Relaxed point defects in ScNi3 (P63/mmc)

Each is one defect in a periodic cell, named by the atoms that it adds and removes. Nearby atoms may have rearranged, and its site needn't be the most stable one. Unless it was free, the lattice is the bulk crystal's, which may come from another functional.

One interstitial H atom (HNi54Sc18, net moment 8.1 μB), relaxed in r2SCAN with the lattice free:
73
Lattice="-7.1584 -4.1329 0 7.1584 -4.1329 0 0 0 15.7284" pbc="T T T"
Sc -4.781 -5.493 0.638
Sc 0.003 -5.512 0.638
Sc 4.752 -5.512 0.638
H 2.377 -6.883 1.222
Ni 1.151 -7.591 1.996
Ni -2.38 -5.521 1.956
Ni 2.377 -5.467 1.996
Ni -3.554 -3.459 1.996
Ni -1.181 -3.445 1.956
Ni 1.179 -3.418 1.956
Ni 3.576 -3.418 1.956
Ni 5.936 -3.445 1.956
Ni -0.024 -1.388 1.956
Sc -4.781 -5.492 3.923
Sc 0.003 -5.513 3.923
Sc 4.752 -5.513 3.923
Ni -2.367 -4.144 3.939
Ni 2.377 -4.097 3.939
Ni 7.122 -4.144 3.939
Ni -0.009 -2.75 3.932
Ni 4.764 -2.75 3.932
Ni 2.377 -6.883 3.954
Ni 1.189 -7.569 5.898
Ni -2.393 -5.518 5.905
Ni 2.377 -5.511 5.898
Ni -3.592 -3.437 5.898
Ni -1.19 -3.435 5.905
Ni 1.175 -3.431 5.905
Ni 3.58 -3.431 5.905
Ni 5.945 -3.435 5.905
Ni -0.011 -1.385 5.905
Sc -0.011 -5.505 7.208
Sc 4.766 -5.505 7.208
Sc 2.377 -1.375 7.208
Ni -2.394 -4.128 7.861
Ni 2.377 -4.128 7.861
Ni 7.149 -4.128 7.861
Sc 2.377 -6.883 8.488
Sc -0.009 -2.75 8.51
Sc 4.764 -2.75 8.51
Ni -0.007 -6.874 9.819
Ni -5.965 -4.821 9.819
Ni -3.597 -4.821 9.819
Ni -1.193 -4.822 9.822
Ni 1.177 -4.823 9.819
Ni 3.578 -4.823 9.819
Ni 5.948 -4.822 9.822
Ni -2.396 -2.741 9.819
Ni 2.377 -2.74 9.822
Sc 2.377 -6.883 11.73
Ni -4.781 -5.504 11.785
Ni -0.007 -5.507 11.785
Ni 4.762 -5.507 11.785
Ni -2.392 -4.13 11.784
Ni 2.377 -4.125 11.784
Ni 7.147 -4.13 11.784
Sc -0.009 -2.75 11.787
Sc 4.764 -2.75 11.787
Ni -0.017 -6.875 13.748
Ni -3.591 -4.828 13.748
Ni 1.173 -4.814 13.748
Ni 3.582 -4.814 13.748
Ni -2.386 -2.742 13.748
Ni 1.188 -0.695 13.748
Ni -1.192 -4.823 13.75
Ni 5.947 -4.823 13.75
Ni 2.377 -2.739 13.75
Sc 2.377 -6.883 14.931
Sc -0.009 -2.75 15.076
Sc 4.764 -2.75 15.076
Ni -2.378 -4.138 15.716
Ni 2.377 -4.109 15.716
Ni 7.133 -4.138 15.716
